Relaxed structures from a DFT study of these cases:
- a 2-atom Pt cluster on bare β-Mo2N(001)
- a single Pt adatom on bare β-Mo2N(001)
- a 3-atom Pt cluster on bare β-Mo2N(001)
- a 4-atom Pt cluster on bare β-Mo2N(001)
- a 5-atom Pt cluster on bare β-Mo2N(001)
- a 6-atom Pt cluster on bare β-Mo2N(001)

They can include metastable forms and reference structures, such as a clean host or a free molecule. Learned potentials proposed many of the starting structures, and made any amorphous part.

A slab (Mo64N32Pt2), relaxed in r2SCAN+rVV10 with the first 48 atoms held:
98
Lattice="12.0144 0 0 0 12.0144 0 0 0 24.9" pbc="T T F"
Mo 3.004 0 2
Mo 9.011 0 2
Mo 0 3.004 2
Mo 6.007 3.004 2
Mo 3.004 6.007 2
Mo 9.011 6.007 2
Mo 0 9.011 2
Mo 6.007 9.011 2
N 4.505 1.502 2.11
N 10.513 1.502 2.11
N 1.502 4.505 2.11
N 7.509 4.505 2.11
N 4.505 7.509 2.11
N 10.513 7.509 2.11
N 1.502 10.513 2.11
N 7.509 10.513 2.11
Mo 0 0 2.221
Mo 6.007 0 2.221
Mo 3.004 3.004 2.221
Mo 9.011 3.004 2.221
Mo 0 6.007 2.221
Mo 6.007 6.007 2.221
Mo 3.004 9.011 2.221
Mo 9.011 9.011 2.221
Mo 1.502 1.502 3.975
Mo 7.509 1.502 3.975
Mo 4.505 4.505 3.975
Mo 10.513 4.505 3.975
Mo 1.502 7.509 3.975
Mo 7.509 7.509 3.975
Mo 4.505 10.513 3.975
Mo 10.513 10.513 3.975
N 3.004 0 4.085
N 9.011 0 4.085
N 0 3.004 4.085
N 6.007 3.004 4.085
N 3.004 6.007 4.085
N 9.011 6.007 4.085
N 0 9.011 4.085
N 6.007 9.011 4.085
Mo 4.505 1.502 4.196
Mo 10.513 1.502 4.196
Mo 1.502 4.505 4.196
Mo 7.509 4.505 4.196
Mo 4.505 7.509 4.196
Mo 10.513 7.509 4.196
Mo 1.502 10.513 4.196
Mo 7.509 10.513 4.196
N 1.508 1.492 6.072
N 7.505 1.5 6.07
N 4.504 4.502 6.07
N 10.513 4.501 6.074
N 1.5 7.509 6.07
N 7.505 7.51 6.073
N 4.495 10.519 6.071
N 10.513 10.511 6.07
Mo 6.002 0.009 6.178
Mo 3.012 2.999 6.179
Mo 9.007 3.015 6.171
Mo 6.018 6.004 6.17
Mo 12.003 6.01 6.17
Mo 2.994 9.016 6.178
Mo 9.013 8.999 6.169
Mo 0.005 12.006 6.178
Mo 3.003 -0.001 6.308
Mo 9.01 -0.001 6.307
Mo 0.013 2.988 6.289
Mo 5.97 2.966 6.282
Mo 3.002 6.006 6.307
Mo 9.008 6.005 6.266
Mo 0.035 9.046 6.281
Mo 5.992 9.023 6.288
Mo 4.509 1.505 7.969
Mo 10.516 1.514 7.959
Mo 1.488 4.5 7.959
Mo 7.548 4.544 8.024
Mo 4.517 7.513 7.959
Mo 10.472 7.468 8.022
Mo 1.497 10.507 7.969
Mo 7.504 10.498 7.959
Mo 1.483 1.519 8.057
Mo 7.49 1.499 8.059
Mo 4.502 4.487 8.059
Mo 10.473 4.542 8.091
Mo 1.503 7.527 8.059
Mo 7.545 7.47 8.091
Mo 4.522 10.494 8.057
Mo 10.53 10.514 8.059
N 9.014 2.955 8.316
N 0.046 6.002 8.314
N 5.959 6.01 8.316
N 9.006 9.056 8.314
N 0.009 0 8.368
N 3.002 2.993 8.368
N 3.004 9.019 8.368
N 5.997 12.012 8.368
Pt 9.01 6.009 9.736
Pt 9.011 6.032 12.066

A slab (Mo64N32Pt2), relaxed in RPBE with the first 48 atoms held:
98
Lattice="12.0144 0 0 0 12.0144 0 0 0 24.9" pbc="T T F"
Mo 3.004 0 2
Mo 9.011 0 2
Mo 0 3.004 2
Mo 6.007 3.004 2
Mo 3.004 6.007 2
Mo 9.011 6.007 2
Mo 0 9.011 2
Mo 6.007 9.011 2
N 4.505 1.502 2.11
N 10.513 1.502 2.11
N 1.502 4.505 2.11
N 7.509 4.505 2.11
N 4.505 7.509 2.11
N 10.513 7.509 2.11
N 1.502 10.513 2.11
N 7.509 10.513 2.11
Mo 0 0 2.221
Mo 6.007 0 2.221
Mo 3.004 3.004 2.221
Mo 9.011 3.004 2.221
Mo 0 6.007 2.221
Mo 6.007 6.007 2.221
Mo 3.004 9.011 2.221
Mo 9.011 9.011 2.221
Mo 1.502 1.502 3.975
Mo 7.509 1.502 3.975
Mo 4.505 4.505 3.975
Mo 10.513 4.505 3.975
Mo 1.502 7.509 3.975
Mo 7.509 7.509 3.975
Mo 4.505 10.513 3.975
Mo 10.513 10.513 3.975
N 3.004 0 4.085
N 9.011 0 4.085
N 0 3.004 4.085
N 6.007 3.004 4.085
N 3.004 6.007 4.085
N 9.011 6.007 4.085
N 0 9.011 4.085
N 6.007 9.011 4.085
Mo 4.505 1.502 4.196
Mo 10.513 1.502 4.196
Mo 1.502 4.505 4.196
Mo 7.509 4.505 4.196
Mo 4.505 7.509 4.196
Mo 10.513 7.509 4.196
Mo 1.502 10.513 4.196
Mo 7.509 10.513 4.196
N 1.509 1.495 6.125
N 7.51 1.504 6.124
N 4.508 4.506 6.124
N 10.515 4.503 6.128
N 1.5 7.508 6.124
N 7.507 7.511 6.128
N 4.499 10.52 6.125
N 10.512 10.511 6.124
Mo 6.004 0.008 6.248
Mo 3.011 3 6.248
Mo 2.996 9.014 6.248
Mo 0.004 12.007 6.248
Mo 0.013 2.991 6.348
Mo 5.976 2.972 6.335
Mo 9.012 3.016 6.252
Mo 6.02 6.008 6.253
Mo 9.011 6.007 6.315
Mo 12.002 6.007 6.252
Mo 0.032 9.043 6.335
Mo 5.995 9.023 6.348
Mo 9.01 8.998 6.252
Mo 3.004 0 6.36
Mo 9.011 0 6.361
Mo 3.003 6.007 6.362
Mo 1.488 1.516 8.134
Mo 4.514 1.51 8.064
Mo 7.49 1.498 8.135
Mo 10.517 1.512 8.06
Mo 1.492 4.501 8.061
Mo 4.501 4.486 8.135
Mo 7.561 4.558 8.133
Mo 1.506 7.528 8.135
Mo 4.516 7.514 8.06
Mo 10.46 7.456 8.133
Mo 1.494 10.504 8.064
Mo 4.519 10.499 8.134
Mo 7.505 10.502 8.061
Mo 10.532 10.516 8.135
Mo 10.462 4.555 8.178
Mo 7.559 7.459 8.178
N 9.015 2.952 8.434
N 0.051 6.003 8.433
N 5.956 6.011 8.433
N 9.007 9.062 8.433
N 0.011 0 8.478
N 5.997 0 8.478
N 3.004 2.993 8.478
N 3.003 9.021 8.478
Pt 9.011 6.007 9.922
Pt 9.013 6.004 12.297

A slab (Mo64N32Pt3), relaxed in PBEsol with the first 48 atoms held:
99
Lattice="12.0144 0 0 0 12.0144 0 0 0 24.9" pbc="T T F"
Mo 3.004 0 2
Mo 9.011 0 2
Mo 0 3.004 2
Mo 6.007 3.004 2
Mo 3.004 6.007 2
Mo 9.011 6.007 2
Mo 0 9.011 2
Mo 6.007 9.011 2
N 4.505 1.502 2.11
N 10.513 1.502 2.11
N 1.502 4.505 2.11
N 7.509 4.505 2.11
N 4.505 7.509 2.11
N 10.513 7.509 2.11
N 1.502 10.513 2.11
N 7.509 10.513 2.11
Mo 0 0 2.221
Mo 6.007 0 2.221
Mo 3.004 3.004 2.221
Mo 9.011 3.004 2.221
Mo 0 6.007 2.221
Mo 6.007 6.007 2.221
Mo 3.004 9.011 2.221
Mo 9.011 9.011 2.221
Mo 1.502 1.502 3.975
Mo 7.509 1.502 3.975
Mo 4.505 4.505 3.975
Mo 10.513 4.505 3.975
Mo 1.502 7.509 3.975
Mo 7.509 7.509 3.975
Mo 4.505 10.513 3.975
Mo 10.513 10.513 3.975
N 3.004 0 4.085
N 9.011 0 4.085
N 0 3.004 4.085
N 6.007 3.004 4.085
N 3.004 6.007 4.085
N 9.011 6.007 4.085
N 0 9.011 4.085
N 6.007 9.011 4.085
Mo 4.505 1.502 4.196
Mo 10.513 1.502 4.196
Mo 1.502 4.505 4.196
Mo 7.509 4.505 4.196
Mo 4.505 7.509 4.196
Mo 10.513 7.509 4.196
Mo 1.502 10.513 4.196
Mo 7.509 10.513 4.196
Mo 6.016 5.983 6.034
N 1.507 1.498 6.064
N 7.506 1.502 6.057
N 4.497 4.499 6.053
N 10.512 4.502 6.063
Mo 12.011 6.002 6.148
N 1.498 7.512 6.056
N 7.5 7.51 6.091
N 4.496 10.516 6.062
N 10.511 10.515 6.062
Mo 0.003 0.002 6.152
Mo 6.003 0.003 6.161
Mo 3.018 3.007 6.178
Mo 9.038 2.995 6.155
Mo 9.01 6.016 6.236
Mo 2.988 9.026 6.167
Mo 9.017 9.011 6.159
Mo 9.01 0.007 6.271
Mo 0.007 2.992 6.261
Mo 5.981 2.981 6.26
Mo 2.994 6.005 6.266
Mo 0.033 9.049 6.255
Mo 5.998 9.016 6.263
Mo 2.998 12.011 6.272
Mo 4.507 1.493 7.95
Mo 1.481 4.498 7.947
Mo 4.495 7.514 7.936
Mo 7.492 10.514 7.937
Mo 1.479 1.502 8.035
Mo 7.485 1.53 8.029
Mo 10.511 1.509 7.953
Mo 4.441 4.434 8.046
Mo 7.524 4.52 7.986
Mo 1.516 7.533 8.029
Mo 10.505 7.454 8.011
Mo 1.485 10.515 7.956
Mo 4.506 10.504 8.034
Mo 10.523 10.52 8.034
Mo 10.453 4.552 8.075
N 5.842 5.995 8.069
Mo 7.643 7.576 8.09
N 6.004 0.003 8.318
N 12.009 0.003 8.323
N 9.01 2.971 8.297
N 0.054 6 8.269
N 2.98 9.048 8.333
N 9.041 9.084 8.316
N 2.96 2.951 8.351
Pt 9.076 6.051 9.753
Pt 6.389 6.072 10.003
Pt 7.874 6.149 11.94

A slab (Mo64N32Pt3), relaxed in PBEsol with the first 48 atoms held:
99
Lattice="12.0144 0 0 0 12.0144 0 0 0 24.9" pbc="T T F"
Mo 3.004 0 2
Mo 9.011 0 2
Mo 0 3.004 2
Mo 6.007 3.004 2
Mo 3.004 6.007 2
Mo 9.011 6.007 2
Mo 0 9.011 2
Mo 6.007 9.011 2
N 4.505 1.502 2.11
N 10.513 1.502 2.11
N 1.502 4.505 2.11
N 7.509 4.505 2.11
N 4.505 7.509 2.11
N 10.513 7.509 2.11
N 1.502 10.513 2.11
N 7.509 10.513 2.11
Mo 0 0 2.221
Mo 6.007 0 2.221
Mo 3.004 3.004 2.221
Mo 9.011 3.004 2.221
Mo 0 6.007 2.221
Mo 6.007 6.007 2.221
Mo 3.004 9.011 2.221
Mo 9.011 9.011 2.221
Mo 1.502 1.502 3.975
Mo 7.509 1.502 3.975
Mo 4.505 4.505 3.975
Mo 10.513 4.505 3.975
Mo 1.502 7.509 3.975
Mo 7.509 7.509 3.975
Mo 4.505 10.513 3.975
Mo 10.513 10.513 3.975
N 3.004 0 4.085
N 9.011 0 4.085
N 0 3.004 4.085
N 6.007 3.004 4.085
N 3.004 6.007 4.085
N 9.011 6.007 4.085
N 0 9.011 4.085
N 6.007 9.011 4.085
Mo 4.505 1.502 4.196
Mo 10.513 1.502 4.196
Mo 1.502 4.505 4.196
Mo 7.509 4.505 4.196
Mo 4.505 7.509 4.196
Mo 10.513 7.509 4.196
Mo 1.502 10.513 4.196
Mo 7.509 10.513 4.196
Mo 0.006 0.005 6.145
Mo 6.004 0.003 6.144
N 1.502 1.503 6.063
N 7.507 1.501 6.063
Mo 3.006 3.001 6.148
Mo 9.003 2.998 6.148
N 4.504 4.504 6.063
N 10.508 4.51 6.052
Mo 6.002 6.001 6.146
N 1.496 7.513 6.052
N 7.513 7.505 6.052
Mo 3.01 9.017 6.148
N 4.505 10.514 6.063
N 10.516 10.507 6.052
Mo 6.028 3.026 6.229
Mo 12.011 6.009 6.154
Mo 9.013 9.008 6.156
Mo 2.982 11.994 6.228
Mo 12.011 3.013 6.262
Mo 2.993 6.011 6.261
Mo 9.047 6.044 6.25
Mo 6.017 9.009 6.262
Mo 11.977 8.973 6.25
Mo 9.013 12.004 6.262
Mo 10.512 1.5 7.941
Mo 4.504 7.508 7.941
Mo 10.513 7.508 7.949
Mo 1.508 4.499 7.951
Mo 7.526 4.526 7.986
Mo 10.526 4.512 8.021
Mo 1.494 7.496 8.021
Mo 7.516 7.525 8.021
Mo 1.482 10.496 7.986
Mo 7.504 10.517 7.952
Mo 10.496 10.505 8.021
Mo 1.525 1.445 8.058
Mo 7.491 1.566 8.057
Mo 4.561 4.486 8.058
Mo 4.442 10.533 8.057
Mo 4.512 1.494 8.182
N 6.064 11.959 8.242
N 9.064 3.011 8.278
N 2.952 3.055 8.253
N 12.005 6.016 8.322
N 6.013 6.06 8.274
N 2.996 8.958 8.277
N 9.022 8.998 8.323
N 11.961 12.009 8.274
Pt 6.114 3.119 9.684
Pt 2.889 11.908 9.685
Pt 4.553 1.455 10.724

A slab (Mo64N32Pt3), relaxed in PBEsol with the first 48 atoms held:
99
Lattice="12.0144 0 0 0 12.0144 0 0 0 24.9" pbc="T T F"
Mo 3.004 0 2
Mo 9.011 0 2
Mo 0 3.004 2
Mo 6.007 3.004 2
Mo 3.004 6.007 2
Mo 9.011 6.007 2
Mo 0 9.011 2
Mo 6.007 9.011 2
N 4.505 1.502 2.11
N 10.513 1.502 2.11
N 1.502 4.505 2.11
N 7.509 4.505 2.11
N 4.505 7.509 2.11
N 10.513 7.509 2.11
N 1.502 10.513 2.11
N 7.509 10.513 2.11
Mo 0 0 2.221
Mo 6.007 0 2.221
Mo 3.004 3.004 2.221
Mo 9.011 3.004 2.221
Mo 0 6.007 2.221
Mo 6.007 6.007 2.221
Mo 3.004 9.011 2.221
Mo 9.011 9.011 2.221
Mo 1.502 1.502 3.975
Mo 7.509 1.502 3.975
Mo 4.505 4.505 3.975
Mo 10.513 4.505 3.975
Mo 1.502 7.509 3.975
Mo 7.509 7.509 3.975
Mo 4.505 10.513 3.975
Mo 10.513 10.513 3.975
N 3.004 0 4.085
N 9.011 0 4.085
N 0 3.004 4.085
N 6.007 3.004 4.085
N 3.004 6.007 4.085
N 9.011 6.007 4.085
N 0 9.011 4.085
N 6.007 9.011 4.085
Mo 4.505 1.502 4.196
Mo 10.513 1.502 4.196
Mo 1.502 4.505 4.196
Mo 7.509 4.505 4.196
Mo 4.505 7.509 4.196
Mo 10.513 7.509 4.196
Mo 1.502 10.513 4.196
Mo 7.509 10.513 4.196
N 4.502 4.505 6.044
N 1.517 1.492 6.06
N 7.514 1.505 6.084
N 10.502 4.492 6.079
Mo 5.971 6.058 6.091
N 1.494 7.495 6.065
N 7.508 7.518 6.052
Mo 3.004 9.008 6.146
N 4.504 10.519 6.058
N 10.522 10.501 6.058
Mo 6.01 0.019 6.168
Mo 3.007 3 6.16
Mo 8.976 3.038 6.167
Mo 9.017 6.01 6.235
Mo 11.991 5.995 6.184
Mo 9.013 9.001 6.16
Mo 0.037 11.978 6.152
Mo 3.025 0.001 6.269
Mo 0.02 2.985 6.258
Mo 5.997 2.98 6.268
Mo 2.996 6.006 6.267
Mo 0.034 9.021 6.252
Mo 6 9.028 6.253
Mo 9.016 11.996 6.27
Mo 10.614 1.41 7.927
Mo 4.526 1.506 7.944
Mo 1.472 4.486 7.939
Mo 4.498 7.526 7.929
Mo 1.521 10.486 7.938
Mo 7.517 10.519 7.936
Mo 1.52 1.502 8.028
Mo 4.501 4.473 8.011
Mo 7.386 4.636 7.998
Mo 1.521 7.529 8.036
Mo 10.466 7.453 8.025
Mo 4.523 10.501 8.026
Mo 10.543 10.493 8.029
Mo 7.488 1.419 8.089
Mo 10.586 4.593 8.073
Mo 7.595 7.492 8.052
N 9.236 2.781 8.21
N 5.928 6.067 8.235
N 3.009 2.998 8.32
N 0.085 6.05 8.343
N 3.017 9.02 8.328
N 9.015 9.064 8.3
N 0.085 11.941 8.342
N 5.985 11.99 8.352
Pt 8.941 5.972 9.733
Pt 8.269 3.281 9.915
Pt 7.987 4.865 11.766

A slab (Mo64N32Pt3), relaxed in PBEsol with the first 48 atoms held:
99
Lattice="12.0144 0 0 0 12.0144 0 0 0 24.9" pbc="T T F"
Mo 3.004 0 2
Mo 9.011 0 2
Mo 0 3.004 2
Mo 6.007 3.004 2
Mo 3.004 6.007 2
Mo 9.011 6.007 2
Mo 0 9.011 2
Mo 6.007 9.011 2
N 4.505 1.502 2.11
N 10.513 1.502 2.11
N 1.502 4.505 2.11
N 7.509 4.505 2.11
N 4.505 7.509 2.11
N 10.513 7.509 2.11
N 1.502 10.513 2.11
N 7.509 10.513 2.11
Mo 0 0 2.221
Mo 6.007 0 2.221
Mo 3.004 3.004 2.221
Mo 9.011 3.004 2.221
Mo 0 6.007 2.221
Mo 6.007 6.007 2.221
Mo 3.004 9.011 2.221
Mo 9.011 9.011 2.221
Mo 1.502 1.502 3.975
Mo 7.509 1.502 3.975
Mo 4.505 4.505 3.975
Mo 10.513 4.505 3.975
Mo 1.502 7.509 3.975
Mo 7.509 7.509 3.975
Mo 4.505 10.513 3.975
Mo 10.513 10.513 3.975
N 3.004 0 4.085
N 9.011 0 4.085
N 0 3.004 4.085
N 6.007 3.004 4.085
N 3.004 6.007 4.085
N 9.011 6.007 4.085
N 0 9.011 4.085
N 6.007 9.011 4.085
Mo 4.505 1.502 4.196
Mo 10.513 1.502 4.196
Mo 1.502 4.505 4.196
Mo 7.509 4.505 4.196
Mo 4.505 7.509 4.196
Mo 10.513 7.509 4.196
Mo 1.502 10.513 4.196
Mo 7.509 10.513 4.196
N 7.506 1.495 6.042
N 1.493 1.493 6.058
N 4.507 4.497 6.063
N 10.524 4.506 6.084
Mo 0.024 6.034 6.121
N 1.517 7.52 6.058
N 7.509 7.501 6.073
Mo 3.002 9.027 6.149
N 4.498 10.518 6.059
N 10.507 10.506 6.052
Mo 0.003 12.002 6.146
Mo 5.996 12.011 6.142
Mo 3.001 3.002 6.16
Mo 5.971 2.958 6.25
Mo 9.009 2.987 6.175
Mo 6.019 6.018 6.176
Mo 9.027 6.002 6.235
Mo 9.006 9.004 6.152
Mo 11.998 2.987 6.27
Mo 3.02 6.005 6.269
Mo 5.989 9.007 6.26
Mo 0.035 9.053 6.254
Mo 2.975 12 6.272
Mo 8.993 12.002 6.263
Mo 4.478 1.498 7.928
Mo 1.529 4.496 7.917
Mo 4.515 7.508 7.939
Mo 1.485 10.511 7.947
Mo 7.487 10.476 7.931
Mo 7.385 1.391 8.024
Mo 1.482 1.515 8.028
Mo 10.485 1.507 7.995
Mo 4.554 4.47 8.03
Mo 7.529 4.528 7.983
Mo 10.442 7.503 7.986
Mo 1.541 7.554 8.023
Mo 4.486 10.47 8.027
Mo 10.513 10.556 8.022
Mo 10.681 4.734 8.074
Mo 7.557 7.413 8.084
N 0.014 0.005 8.319
N 8.804 2.814 8.26
N 3.006 3.003 8.325
N 5.959 6.021 8.325
N 0.127 6.098 8.286
N 3.005 9.022 8.339
N 8.999 9.068 8.28
N 5.923 11.946 8.327
Pt 9.116 5.979 9.757
Pt 9.805 3.279 9.945
Pt 10.258 4.913 11.723

A slab (Mo64N32Pt3), relaxed in PBEsol with the first 48 atoms held:
99
Lattice="12.0144 0 0 0 12.0144 0 0 0 24.9" pbc="T T F"
Mo 3.004 0 2
Mo 9.011 0 2
Mo 0 3.004 2
Mo 6.007 3.004 2
Mo 3.004 6.007 2
Mo 9.011 6.007 2
Mo 0 9.011 2
Mo 6.007 9.011 2
N 4.505 1.502 2.11
N 10.513 1.502 2.11
N 1.502 4.505 2.11
N 7.509 4.505 2.11
N 4.505 7.509 2.11
N 10.513 7.509 2.11
N 1.502 10.513 2.11
N 7.509 10.513 2.11
Mo 0 0 2.221
Mo 6.007 0 2.221
Mo 3.004 3.004 2.221
Mo 9.011 3.004 2.221
Mo 0 6.007 2.221
Mo 6.007 6.007 2.221
Mo 3.004 9.011 2.221
Mo 9.011 9.011 2.221
Mo 1.502 1.502 3.975
Mo 7.509 1.502 3.975
Mo 4.505 4.505 3.975
Mo 10.513 4.505 3.975
Mo 1.502 7.509 3.975
Mo 7.509 7.509 3.975
Mo 4.505 10.513 3.975
Mo 10.513 10.513 3.975
N 3.004 0 4.085
N 9.011 0 4.085
N 0 3.004 4.085
N 6.007 3.004 4.085
N 3.004 6.007 4.085
N 9.011 6.007 4.085
N 0 9.011 4.085
N 6.007 9.011 4.085
Mo 4.505 1.502 4.196
Mo 10.513 1.502 4.196
Mo 1.502 4.505 4.196
Mo 7.509 4.505 4.196
Mo 4.505 7.509 4.196
Mo 10.513 7.509 4.196
Mo 1.502 10.513 4.196
Mo 7.509 10.513 4.196
N 4.5 4.505 6.041
N 10.517 4.504 6.048
N 10.508 10.521 6.041
Mo 6.022 0.026 6.125
Mo 11.994 0.045 6.118
N 1.496 1.5 6.065
N 7.514 1.51 6.054
Mo 9.015 3.009 6.14
Mo 0.01 6.009 6.14
Mo 6.057 5.963 6.106
N 1.499 7.514 6.09
N 7.511 7.503 6.064
N 4.49 10.504 6.097
Mo 3.015 0 6.234
Mo 9.043 0.033 6.244
Mo 2.998 2.994 6.155
Mo 6.033 3.028 6.249
Mo 2.985 9.002 6.236
Mo 5.976 8.987 6.225
Mo 9.008 8.998 6.153
Mo 11.958 8.988 6.24
Mo 12.006 3.011 6.256
Mo 2.959 5.984 6.277
Mo 9.018 6 6.252
Mo 10.499 1.507 7.941
Mo 1.505 4.476 7.937
Mo 7.521 4.505 7.934
Mo 10.459 7.49 7.928
Mo 4.477 1.478 7.982
Mo 7.573 1.558 8.021
Mo 4.504 4.51 8.005
Mo 10.493 4.498 8.016
Mo 4.638 7.439 7.97
Mo 7.471 10.476 7.973
Mo 10.476 10.522 8.009
Mo 1.584 1.481 8.061
Mo 1.282 7.487 8.122
Mo 7.478 7.584 8.055
Mo 4.727 10.713 8.089
Mo 1.279 10.473 8.152
N 11.939 0.079 8.259
N 6.149 0.15 8.285
N 3.021 3.046 8.304
N 9.033 3.036 8.333
N 6.063 5.933 8.27
N 11.964 5.932 8.316
N 9.042 9.009 8.294
N 1.207 8.987 9.367
Pt 3.228 9.003 9.396
Pt 5.861 8.998 9.72
Pt 3.009 11.871 9.656

A slab (Mo64N32Pt3), relaxed in r2SCAN+rVV10 with the first 48 atoms held:
99
Lattice="12.0144 0 0 0 12.0144 0 0 0 24.9" pbc="T T F"
Mo 3.004 0 2
Mo 9.011 0 2
Mo 0 3.004 2
Mo 6.007 3.004 2
Mo 3.004 6.007 2
Mo 9.011 6.007 2
Mo 0 9.011 2
Mo 6.007 9.011 2
N 4.505 1.502 2.11
N 10.513 1.502 2.11
N 1.502 4.505 2.11
N 7.509 4.505 2.11
N 4.505 7.509 2.11
N 10.513 7.509 2.11
N 1.502 10.513 2.11
N 7.509 10.513 2.11
Mo 0 0 2.221
Mo 6.007 0 2.221
Mo 3.004 3.004 2.221
Mo 9.011 3.004 2.221
Mo 0 6.007 2.221
Mo 6.007 6.007 2.221
Mo 3.004 9.011 2.221
Mo 9.011 9.011 2.221
Mo 1.502 1.502 3.975
Mo 7.509 1.502 3.975
Mo 4.505 4.505 3.975
Mo 10.513 4.505 3.975
Mo 1.502 7.509 3.975
Mo 7.509 7.509 3.975
Mo 4.505 10.513 3.975
Mo 10.513 10.513 3.975
N 3.004 0 4.085
N 9.011 0 4.085
N 0 3.004 4.085
N 6.007 3.004 4.085
N 3.004 6.007 4.085
N 9.011 6.007 4.085
N 0 9.011 4.085
N 6.007 9.011 4.085
Mo 4.505 1.502 4.196
Mo 10.513 1.502 4.196
Mo 1.502 4.505 4.196
Mo 7.509 4.505 4.196
Mo 4.505 7.509 4.196
Mo 10.513 7.509 4.196
Mo 1.502 10.513 4.196
Mo 7.509 10.513 4.196
N 1.501 1.503 6.076
N 7.505 1.497 6.076
N 4.5 4.502 6.077
N 10.504 4.507 6.069
N 1.496 7.513 6.068
N 7.511 7.501 6.068
N 4.506 10.513 6.076
N 10.516 10.507 6.067
Mo 0.011 0.006 6.163
Mo 6.001 0.005 6.152
Mo 3.007 2.998 6.156
Mo 8.998 2.996 6.165
Mo -0.001 6.009 6.175
Mo 6.001 5.995 6.163
Mo 3.011 9.023 6.166
Mo 9.013 9.009 6.175
Mo 6.028 3.025 6.259
Mo 12.011 3.015 6.293
Mo 2.99 6.009 6.293
Mo 9.051 6.047 6.279
Mo 6.019 9.008 6.292
Mo 11.973 8.97 6.279
Mo 2.981 11.993 6.259
Mo 9.011 12.001 6.293
Mo 10.513 1.5 7.959
Mo 1.51 4.496 7.973
Mo 7.53 4.529 8.012
Mo 4.505 7.507 7.958
Mo 10.513 7.508 7.968
Mo 1.476 10.49 8.012
Mo 7.501 10.519 7.972
Mo 1.527 1.434 8.085
Mo 7.489 1.579 8.084
Mo 4.574 4.481 8.085
Mo 10.529 4.516 8.052
Mo 1.49 7.492 8.052
Mo 7.52 7.527 8.051
Mo 4.429 10.534 8.084
Mo 10.495 10.501 8.051
Mo 4.513 1.495 8.215
N 9.069 3.015 8.317
N 2.951 3.056 8.274
N 6.017 6.065 8.313
N 2.992 8.953 8.317
N 6.064 11.958 8.264
N 11.957 12.005 8.313
N 12.004 6.018 8.372
N 9.023 8.998 8.372
Pt 6.125 3.128 9.739
Pt 2.877 11.895 9.738
Pt 4.536 1.468 10.766

A slab (Mo64N32Pt3), relaxed in RPBE with the first 48 atoms held:
99
Lattice="12.0144 0 0 0 12.0144 0 0 0 24.9" pbc="T T F"
Mo 3.004 0 2
Mo 9.011 0 2
Mo 0 3.004 2
Mo 6.007 3.004 2
Mo 3.004 6.007 2
Mo 9.011 6.007 2
Mo 0 9.011 2
Mo 6.007 9.011 2
N 4.505 1.502 2.11
N 10.513 1.502 2.11
N 1.502 4.505 2.11
N 7.509 4.505 2.11
N 4.505 7.509 2.11
N 10.513 7.509 2.11
N 1.502 10.513 2.11
N 7.509 10.513 2.11
Mo 0 0 2.221
Mo 6.007 0 2.221
Mo 3.004 3.004 2.221
Mo 9.011 3.004 2.221
Mo 0 6.007 2.221
Mo 6.007 6.007 2.221
Mo 3.004 9.011 2.221
Mo 9.011 9.011 2.221
Mo 1.502 1.502 3.975
Mo 7.509 1.502 3.975
Mo 4.505 4.505 3.975
Mo 10.513 4.505 3.975
Mo 1.502 7.509 3.975
Mo 7.509 7.509 3.975
Mo 4.505 10.513 3.975
Mo 10.513 10.513 3.975
N 3.004 0 4.085
N 9.011 0 4.085
N 0 3.004 4.085
N 6.007 3.004 4.085
N 3.004 6.007 4.085
N 9.011 6.007 4.085
N 0 9.011 4.085
N 6.007 9.011 4.085
Mo 4.505 1.502 4.196
Mo 10.513 1.502 4.196
Mo 1.502 4.505 4.196
Mo 7.509 4.505 4.196
Mo 4.505 7.509 4.196
Mo 10.513 7.509 4.196
Mo 1.502 10.513 4.196
Mo 7.509 10.513 4.196
N 1.507 1.504 6.131
N 7.505 1.499 6.13
N 4.504 4.501 6.131
N 10.509 4.507 6.117
N 1.5 7.513 6.117
N 7.512 7.505 6.117
N 4.508 10.517 6.131
N 10.517 10.51 6.117
Mo 0.013 0.005 6.239
Mo 8.998 3 6.238
Mo 6.003 5.995 6.239
Mo 12.013 6.009 6.24
Mo 3.007 9.023 6.238
Mo 9.013 9.009 6.24
Mo 5.997 0.01 6.256
Mo 0.002 3.013 6.347
Mo 3.013 2.994 6.256
Mo 6.028 3.024 6.311
Mo 2.994 6.005 6.346
Mo 9.049 6.045 6.327
Mo 6.017 9.012 6.346
Mo 11.977 8.973 6.327
Mo 2.983 11.993 6.311
Mo 9.01 12.004 6.347
Mo 10.512 1.502 8.056
Mo 1.507 4.501 8.073
Mo 7.522 4.516 8.108
Mo 10.532 4.514 8.123
Mo 1.494 7.489 8.123
Mo 4.507 7.51 8.056
Mo 7.519 7.527 8.123
Mo 10.513 7.509 8.062
Mo 1.491 10.5 8.108
Mo 7.503 10.519 8.071
Mo 10.495 10.503 8.124
Mo 1.528 1.422 8.168
Mo 7.481 1.575 8.168
Mo 4.585 4.478 8.168
Mo 4.431 10.54 8.168
Mo 4.5 1.508 8.372
N 9.069 3.013 8.424
N 2.942 3.065 8.404
N 6.018 6.064 8.426
N 2.994 8.953 8.425
N 6.065 11.956 8.407
N 11.957 12.003 8.426
N 12.001 6.02 8.478
N 9.023 8.998 8.476
Pt 6.129 3.119 9.9
Pt 2.888 11.893 9.9
Pt 4.468 1.539 11.016
